Relaxed structures: amorphous Hf79Mg16La5 oxide

A learned potential made each cell by melting and quenching, and DFT then relaxed it at 0 K.

A cell of the glass, with its volume free (Hf28La2Mg6O65), relaxed in r2SCAN+rVV10:
101
Lattice="10.7806 0 0 0 10.7806 0 0 0 10.7806" pbc="T T T"
Hf 3.429 3.84 0.212
O 0.418 8.839 0.205
Hf 6.029 1.233 0.299
O 8.111 5.754 0.313
O 7.824 2.165 0.379
O 3.497 7.953 0.521
Hf 1.579 7.177 0.599
O 5.222 4.527 0.709
O 7.566 8.501 0.751
O 9.94 0.612 0.945
O 4.233 1.919 0.866
Hf 5.499 8.839 1.067
O 10.366 3.753 1.229
O 10.679 6.336 1.453
O 1.857 0.345 1.617
Hf 8.816 7.097 1.61
Hf 9.206 2.3 1.935
O 6.229 10.689 1.891
O 2.454 3.33 1.99
Hf 0.34 9.765 1.956
O 5.502 7.15 2.078
O 2.453 5.925 2.152
Mg 6.211 5.326 2.26
Hf 0.884 4.681 2.494
O 1.606 8.278 2.539
O 9.443 8.848 2.66
O 4.24 9.269 2.717
Mg 1.648 1.729 2.941
Hf 3.652 7.277 2.976
O 7.992 3.509 3.121
O 7.861 6.236 3.094
Mg 7.836 9.986 3.246
O 8.462 0.999 3.383
O 5.321 2.305 3.429
O 10.653 2.232 3.454
Hf 4.699 0.224 3.605
O 4.768 5.344 3.707
Hf 3.735 3.61 3.909
O 10.618 5.443 4.045
O 3.072 1.466 4.219
O 0.804 10.483 4.204
O 1.838 4.002 4.267
O 6.416 0.045 4.545
Hf 7.029 2.107 4.493
Hf 8.713 5.019 4.455
Hf 9.967 0.854 4.884
O 3.112 7.44 4.9
La 0.552 7.991 5.108
O 8.987 9.739 5.144
O 3.922 10.089 5.264
O 7.084 4.136 5.371
O 8.854 6.715 5.609
Mg 5.554 5.367 5.683
Hf 2.24 0.34 5.842
O 8.586 1.984 5.808
O 4.099 3.979 5.835
Mg 0.783 4.46 5.788
O 6.056 7.554 5.832
O 0.561 1.556 6.242
Hf 4.28 8.347 6.272
Hf 8.006 8.408 6.28
O 9.585 4.358 6.374
O 5.906 1.929 6.495
O 0.868 6.237 6.728
O 1.648 9.411 6.785
Hf 7.844 3.361 7.247
O 2.973 1.491 7.318
O 10.02 8.252 7.308
O 1.743 3.928 7.499
Hf 4.277 3.097 7.599
O 6.029 4.319 7.632
Hf 9.635 6.096 7.604
O 7.33 9.72 7.586
O 3.734 7.106 7.812
O 4.679 9.713 7.815
Hf 6.115 0.519 7.903
O 7.879 7.21 8.173
O 7.877 1.645 8.312
Hf 0.998 2.215 8.251
Hf 2.058 5.741 8.451
O 0.083 0.427 8.621
O 8.407 4.691 8.643
Hf 0.45 9.229 8.724
O 3.843 4.511 9.004
O 5.2 1.848 9.161
O 0.021 5.792 9.166
O 1.814 7.668 9.27
Hf 3.709 8.652 9.323
O 10.181 2.721 9.36
Hf 7.587 8.767 9.446
O 2.289 10.129 9.386
O 9.356 9.603 9.548
La 6.277 5.56 9.571
Hf 9.168 0.918 9.773
O 2.275 2.362 9.875
O 5.668 7.993 9.859
O 7.006 10.707 9.881
Mg 9.664 4.53 10.267
O 2.074 5.318 10.536
O 4.545 10.295 10.638
Hf 2.868 0.66 10.767

A cell of the glass, with its volume free (Hf28La2Mg5O64), relaxed in r2SCAN+rVV10:
99
Lattice="10.6025 0 0 0 10.6025 0 0 0 10.6025" pbc="T T T"
Mg 4.827 9.604 0.328
Mg 7.361 1.137 0.445
O 3.047 2.391 0.438
Hf 1.529 9.169 0.392
O 0.839 7.055 0.595
Hf 0.934 2.604 0.743
O 1.977 4.775 0.756
La 8.855 8.398 0.757
O 1.383 0.504 1.164
O 5.631 0.475 1.324
Hf 3.858 4.14 1.328
O 10.258 4.166 1.343
Hf 8.293 4.52 1.384
O 6.78 5.851 1.408
O 4.221 6.18 1.519
O 6.06 8.331 1.483
O 3.23 8.992 1.529
O 7.561 2.705 1.645
O 8.463 10.557 1.829
O 0.207 8.991 1.974
Hf 0.563 5.821 2.106
O 9.181 6.406 2.14
La 3.442 0.851 2.585
O 0.212 2.112 2.642
Hf 6.663 9.967 2.738
O 5.096 3.425 2.845
Hf 10.565 0.135 2.86
Hf 3.799 7.647 2.915
O 2.646 3.402 3.034
O 2.134 6.444 3.223
Hf 7.203 6.633 3.263
O 7.78 4.65 3.518
Hf 6.947 2.705 3.601
O 7.917 8.496 3.551
O 4.769 9.572 3.634
O 1.738 10.58 3.972
O 6.661 0.816 4.097
Mg 0.939 3.166 4.121
O 5.468 7.109 4.053
O 0.078 5.09 4.205
O 9.483 10.3 4.562
Hf 3.972 3.692 4.652
O 8.767 2.766 4.788
O 3.067 8.003 4.881
O 3.728 1.691 5.132
O 5.877 3.129 5.23
O 8.136 6.517 5.216
Hf 9.048 4.716 5.343
Hf 1.815 6.377 5.308
O 3.918 5.528 5.489
Hf 8.746 8.524 5.516
Hf 5.028 8.651 5.494
O 0.738 1.771 5.617
O 2.041 4.069 5.572
O 0.076 7.593 5.775
Hf 2.278 0.371 5.937
Hf 9.254 1.166 5.925
O 6.884 9.053 6.176
Hf 5.462 1.556 6.597
O 4.33 10.262 6.618
O 7.416 1.206 6.783
O 10.294 4.339 6.902
O 4.686 7.537 7.097
O 9.683 9.997 7.097
O 1.836 9.435 7.162
Hf 1.385 3.209 7.285
O 4.962 3.631 7.321
O 2.1 6.709 7.296
O 7.91 4.3 7.486
Hf 4.198 5.548 7.519
O 8.646 7.876 7.537
O 2.457 1.564 7.657
O 10.035 1.881 7.692
Hf 0.256 8.21 7.772
O 2.669 4.444 8.271
Hf 3.419 8.572 8.344
Hf 8.196 6.165 8.429
Mg 6.903 8.894 8.357
O 5.321 1.626 8.642
O 6.053 5.701 8.57
Hf 9.392 3.426 8.803
O 10.281 6.38 8.79
Hf 6.267 3.51 8.871
Hf 9.301 0.373 8.954
Mg 3.49 1.402 9.33
O 1.726 8.007 9.274
O 7.817 2.212 9.366
O 0.672 3.787 9.383
O 3.675 6.51 9.426
O 5.241 8.512 9.42
Hf 1.623 5.83 9.522
O 10.404 9.465 9.682
O 7.698 10.135 9.704
O 7.462 7.339 9.822
O 3.181 10.1 9.765
O 8.276 4.723 9.978
O 10.092 1.73 10.264
O 5.249 4.189 10.466
Hf 5.555 6.654 10.493

A cell of the glass, with its volume free (Hf28La2Mg6O65), relaxed in r2SCAN+rVV10:
101
Lattice="10.8145 0 0 0 10.8145 0 0 0 10.8145" pbc="T T T"
O 2.432 8.096 0.127
O 4.644 6.669 0.227
O 1.743 2.581 0.388
Hf 6.816 2.784 0.366
Mg 7.647 8.227 0.375
O 9.677 0.589 0.535
O 5.051 1.679 0.518
Mg 9.62 5.555 0.727
O 6.739 9.943 0.92
O 1.793 10.49 1.026
Hf 3.685 2.989 1.157
O 5.597 4.064 1.426
O 3.093 5.046 1.744
O 6.684 7.36 1.855
La 0.424 1.723 2.032
O 7.683 1.918 1.987
Hf 8.53 10.652 1.956
Hf 5.202 5.946 2.145
O 8.791 8.642 2.056
Hf 2.511 8.817 2.105
O 4.13 10.286 2.472
O 9.12 5.644 2.582
O 4.213 7.755 2.639
Hf 5.776 9.234 2.605
O 2.703 2.079 2.724
O 1.447 7.264 2.677
O 0.708 4.187 2.964
O 10.002 0.178 3.231
Hf 8.139 7.192 3.453
Hf 2.163 5.618 3.631
O 7.042 10.68 3.579
O 5.03 1.869 3.927
Hf 7.069 1.969 3.95
O 4.248 5.22 3.889
Hf 3.397 0.665 3.966
O 6.47 6.079 3.952
O 2.028 9.829 4.018
Hf 9.971 4.491 4.13
O 9.102 2.653 4.234
O 6.142 8.466 4.448
Mg 0.003 9.766 4.442
O 6.444 3.637 4.786
O 9.181 8.453 4.812
O 0.513 5.873 5.046
O 3.02 7.134 5.03
O 8.797 5.867 5.111
Hf 4.399 3.48 5.227
O 2.481 4.307 5.247
Hf 5.029 6.84 5.291
O 4.221 10.294 5.574
O 3.083 1.785 5.663
O 0.177 0.484 5.848
Mg 7.139 5.08 5.838
O 7.531 1.349 5.922
O 0.684 8.699 6.033
Hf 2.766 8.877 5.952
Hf 9.562 1.78 6.129
O 10.529 3.599 6.093
Hf 10.071 7.14 6.131
La 7.057 9.721 6.163
O 4.998 5.161 6.45
O 6.982 7.16 6.538
Hf 1.279 4.683 6.799
O 5.024 2.655 7.089
O 4.413 8.056 7.054
Hf 3.91 0.783 7.231
O 7.586 4.059 7.429
Hf 0.087 10.053 7.536
O 9.057 10.783 7.517
O 0.904 6.554 7.551
O 2.364 10.089 7.568
O 2.752 3.659 7.75
O 5.788 0.285 7.832
O 9.492 8.318 7.76
Hf 6.857 2.099 7.934
O 9.366 5.927 7.877
O 9.063 2.243 8.104
Hf 4.597 4.494 8.435
Hf 7.608 6.998 8.402
O 0.363 3.892 8.621
Hf 9.178 4.107 8.702
O 5.96 6.03 8.84
O 3.315 6.216 8.862
O 0.6 0.835 8.962
O 3.212 1.145 9.119
Hf 10.709 7.184 9.193
Hf 4.694 7.728 9.179
Hf 1.796 2.588 9.257
O 6.691 8.521 9.305
O 0.609 9.032 9.302
O 5.984 3.355 9.358
Mg 9.318 0.818 9.477
O 7.346 1.264 9.802
O 4.201 9.597 9.801
Hf 2.232 10.129 9.949
Mg 5.747 0 10.185
O 3.407 4.025 10.162
O 8.876 6.972 10.227
O 8.596 4.009 10.617
O 0.578 5.923 10.612
Hf 2.67 6.022 10.806

A cell of the glass, with its volume free (Hf28La2Mg6O65), relaxed in r2SCAN+rVV10:
101
Lattice="10.8749 0 0 0 10.8749 0 0 0 10.8749" pbc="T T T"
O 0.728 10.156 0.028
Hf 2.788 3.626 0.071
O 8.351 8.931 0.052
O 10.331 1.853 0.347
Hf 2.49 9.284 0.413
O 0.454 4.633 0.7
O 4.144 7.995 0.719
La 8.577 0.447 0.864
O 2.993 5.397 0.905
O 4.148 10.628 1.132
Hf 5.091 1.664 1.163
O 7.423 6.115 1.161
O 1.781 7.679 1.609
O 3.132 2.412 1.674
O 10.236 7.239 1.769
O 6.46 8.69 1.884
O 6.55 0.489 2.038
Hf 8.3 7.938 2.002
O 9.083 3.808 2.115
Hf 3.633 6.749 2.23
O 6.229 2.992 2.265
Hf 10.319 5.297 2.357
O 9.544 9.69 2.407
O 1.876 10.103 2.414
Hf 7.022 4.779 2.833
Hf 0.481 8.705 2.842
Hf 2.35 1.08 2.918
O 5.118 5.545 2.887
Hf 5.221 9.838 2.888
O 0.524 1.778 3.017
O 8.593 6.06 3.345
O 4.568 0.936 3.475
O 8.621 1.14 3.469
O 3.985 8.445 3.549
Hf 6.572 1.644 3.844
Hf 9.954 2.653 3.995
O 0.135 4.479 4.015
O 2.772 5.917 4.026
O 8.343 8.371 4.066
O 6.659 10.304 4.347
O 7.901 3.344 4.438
O 1.047 7.639 4.39
Hf 8.892 10.26 4.426
O 5.151 3.178 4.847
O 6.593 5.456 4.79
O 10.853 9.942 4.819
O 2.501 1.206 4.873
Hf 4.393 5.159 5.019
Mg 2.97 8.033 5.167
Hf 8.123 6.756 5.285
Hf 1.142 5.681 5.438
O 10.384 1.801 5.747
O 10.05 6.644 5.739
O 6.413 1.434 5.892
Hf 4.228 1.664 6.03
O 4.421 6.92 6.047
Hf 1.09 0.362 6.096
O 2.647 4.29 6.095
Hf 6.934 3.708 6.227
Mg 0.224 8.328 6.266
O 6.874 8.033 6.372
O 8.524 10.549 6.398
O 2.058 9.459 6.503
Hf 6.463 10.125 6.478
O 4.526 10.606 6.467
O 5.309 4.685 6.87
O 1.773 7.008 6.873
O 0.189 4.653 6.956
O 7.884 5.506 7
O 2.394 1.671 7.229
Mg 9.269 1.327 7.516
Hf 5.861 6.548 7.564
Mg 9.814 6.051 7.691
O 0.243 0.149 7.837
O 7.716 2.7 7.79
Hf 1.571 3.543 7.765
O 9.946 8.107 7.915
O 4.845 2.127 7.973
Hf 2.768 8.305 8.156
O 6.824 9.968 8.424
O 4.586 7.674 8.628
O 10.655 2.716 8.727
Mg 3.472 0.944 8.776
Hf 8.653 9.165 8.915
O 7.254 7.402 9.082
O 6.08 4.985 9.18
Hf 6.266 2.853 9.257
O 2.038 4.658 9.318
O 9.181 0.217 9.389
O 3.331 9.974 9.409
O 9.588 5.537 9.601
Hf 0.385 0.801 9.733
O 1.841 7.859 9.8
O 2.129 1.922 9.871
Hf 7.647 5.706 10.105
La 5.677 9.119 10.32
O 6.276 1.169 10.431
O 7.94 3.592 10.427
Hf 9.949 3.625 10.383
O 4.664 3.147 10.612
Mg 1.466 6.237 10.75

A cell of the glass, with its volume free (Hf28La2Mg5O64), relaxed in r2SCAN+rVV10:
99
Lattice="10.6465 0 0 0 10.6465 0 0 0 10.6465" pbc="T T T"
O 6.28 8.972 0.122
O 2.62 10.571 0.11
O 7.43 6.455 0.315
O 9.63 4.881 0.39
O 3.82 8.057 0.374
Hf 2.597 6.356 0.503
Mg 8.265 2.26 0.574
Hf 9.319 6.903 0.608
Hf 4.523 10.034 0.647
Hf 5.034 3.51 0.843
Hf 5.587 6.912 0.912
O 0.774 7.335 0.893
Mg 7.967 9.993 0.87
O 1.985 4.54 1.145
O 5.032 1.365 1.232
O 0.635 2.456 1.371
O 9.026 0.802 1.782
O 0.855 9.601 1.813
O 5.887 5.043 1.859
O 8.694 8.572 2.073
O 8.199 3.179 2.303
O 3.766 6.512 2.397
Hf 0.286 0.774 2.48
O 6.767 0.082 2.634
O 9.658 6.33 2.646
O 5.901 7.833 2.692
O 3.959 9.98 2.669
O 4.259 3.174 2.759
Hf 1.933 3.44 2.8
Hf 0.003 8.146 3.048
Hf 4.982 1.124 3.25
O 2.036 1.502 3.325
Hf 8.94 4.619 3.367
Hf 8.193 1.516 3.627
Hf 4.973 5.155 3.67
Hf 3.987 8.195 3.739
Hf 7.341 8.98 3.669
O 0.426 4.275 3.914
O 1.639 7.276 3.893
O 10.136 1.532 4.144
O 7.114 5.125 4.103
O 0.194 9.799 4.121
O 2.945 4.585 4.198
O 6.382 2.135 4.41
Mg 2.063 0.106 4.703
O 8.857 8.1 4.743
O 5.564 9.429 4.686
O 8.107 10.521 4.82
O 3.872 1.12 5.035
O 8.746 3.328 5.005
O 4.779 6.791 4.985
Hf 1.579 5.706 5.163
O 3.04 9.121 5.328
O 5.068 4.226 5.504
Mg 3.644 2.971 5.733
Hf 6.945 3.767 5.769
Hf 9.703 9.961 5.953
O 10.431 5.648 6.172
Mg 8.944 6.954 6.268
Hf 4.723 10.348 6.289
O 0.971 10.617 6.303
La 10.605 2.933 6.498
O 2.181 4.04 6.639
O 7.394 5.69 6.641
O 2.154 6.819 6.753
O 10.543 8.224 6.859
Hf 5.569 6.642 6.955
O 9.435 1.073 7.083
Hf 1.837 8.878 7.072
O 5.127 8.606 7.311
O 6.227 0.393 7.368
O 4.126 2.274 7.583
O 3.154 10.331 7.615
O 7.046 3.116 7.666
O 8.407 9.479 7.767
O 4.678 5.299 7.983
Hf 0.497 6.292 8.106
O 10.22 4.402 8.405
Hf 3.217 4.082 8.46
O 6.736 7.249 8.536
Hf 6.615 9.282 8.652
Hf 5.919 1.863 8.801
Hf 9.406 0.368 8.947
O 1.642 2.657 8.929
O 0.833 0.03 8.977
Hf 2.804 1 9.047
O 1.645 7.97 9.012
La 7.881 5.021 9.051
O 9.594 6.853 9.202
O 1.804 5.317 9.415
O 4.829 0.196 9.462
O 7.487 0.547 9.786
O 9.644 2.198 9.849
O 4.037 2.766 9.883
Hf 0.392 3.644 10.299
O 6.682 3.141 10.363
Hf 1 9.255 10.45
O 9.625 9.422 10.362
O 4.335 5.378 10.601

A cell of the glass, with its volume free (Hf28La2Mg6O65), relaxed in r2SCAN+rVV10:
101
Lattice="10.8469 0 0 0 10.8469 0 0 0 10.8469" pbc="T T T"
O 2.126 1.16 0.14
O 9.281 7.779 0.064
O 6.594 8.624 0.128
O 10.244 1.908 0.189
Hf 7.456 6.647 0.218
Hf 4.41 7.846 0.16
O 8.546 10.61 0.509
O 7.352 2.474 0.743
O 5.543 6.215 0.701
O 5.755 0.234 0.76
O 2.828 6.89 0.82
O 4.169 2.55 1.066
Mg 1.181 2.576 1.2
Hf 10.115 9.269 1.269
La 3.416 0 1.736
Hf 8.932 1.611 1.673
Hf 10.392 5.237 1.737
La 3.755 4.973 1.873
O 8.318 5.991 1.885
O 1.199 9.504 1.874
Hf 5.858 2.183 1.989
O 4.776 8.745 2.047
Hf 6.69 9.688 2.02
O 1.182 4.338 2.265
O 10.748 7.266 2.285
O 9.262 3.491 2.434
Mg 1.892 7.689 2.376
O 8.429 8.732 2.494
O 10.115 0.187 2.555
O 6.1 4.064 2.594
O 7.202 0.79 2.906
O 1.784 1.488 2.999
Hf 7.799 4.635 3.433
O 3.312 6.828 3.589
O 4.686 1.388 3.651
Hf 0.874 10.561 3.739
O 9.835 5.511 3.938
Hf 9.209 7.541 3.903
O 6.095 9.441 3.946
O 2.755 9.687 3.877
O 3.902 4.066 4.132
O 7.466 6.407 4.438
Hf 4.256 8.461 4.391
Hf 2.829 2.453 4.45
O 10.526 9.062 4.455
Hf 6.091 0.401 4.846
O 7.376 3.535 5.038
Mg 2.9 5.594 5.168
O 1.425 3.572 5.369
O 0.374 0.473 5.542
O 7.981 0.342 5.589
Hf 10.591 4.744 5.644
O 9.872 2.847 5.717
Mg 5.495 3.897 5.725
O 1.092 6.247 5.815
O 8.58 8.358 5.768
O 4.651 10.223 5.909
O 3.179 7.786 6.078
O 5.646 7.79 6.072
O 2.718 1.53 6.183
Hf 9.656 10.094 6.162
O 5.878 1.909 6.337
Hf 8.11 2.258 6.523
Hf 7.366 6.829 6.468
O 3.923 4.731 6.585
O 9.068 5.625 6.616
Hf 0.776 2.114 6.913
Mg 4.334 0.942 7.139
O 6.316 5.274 7.194
Hf 1.541 7.513 7.3
O 9.602 1.047 7.419
O 10.844 8.935 7.389
Hf 4.534 8.741 7.472
O 10.818 4.04 7.82
O 8.174 3.435 8.108
O 2.605 9.102 8.143
Hf 4.621 5.327 8.258
O 2.228 3.223 8.393
O 5.611 10.142 8.372
O 2.603 6.138 8.486
O 8.144 7.052 8.546
O 0.765 0.98 8.633
Hf 9.125 5.092 8.631
O 0.072 6.596 8.602
O 8.54 9.832 8.703
O 3.576 0.854 8.876
O 4.91 7.328 8.949
Hf 9.724 8.24 9.015
Hf 1.282 4.818 9.248
O 7.664 1.304 9.3
O 5.036 3.652 9.348
Hf 9.699 0.687 9.452
Hf 2.046 10.521 9.509
Mg 7.01 3.158 9.739
Hf 6.837 10.45 9.835
Hf 3.392 2.545 9.917
O 7.683 4.991 10.077
O 0.019 9.789 10.153
O 10.44 4.933 10.539
O 3.339 9.515 10.689
O 2.274 4.019 10.817
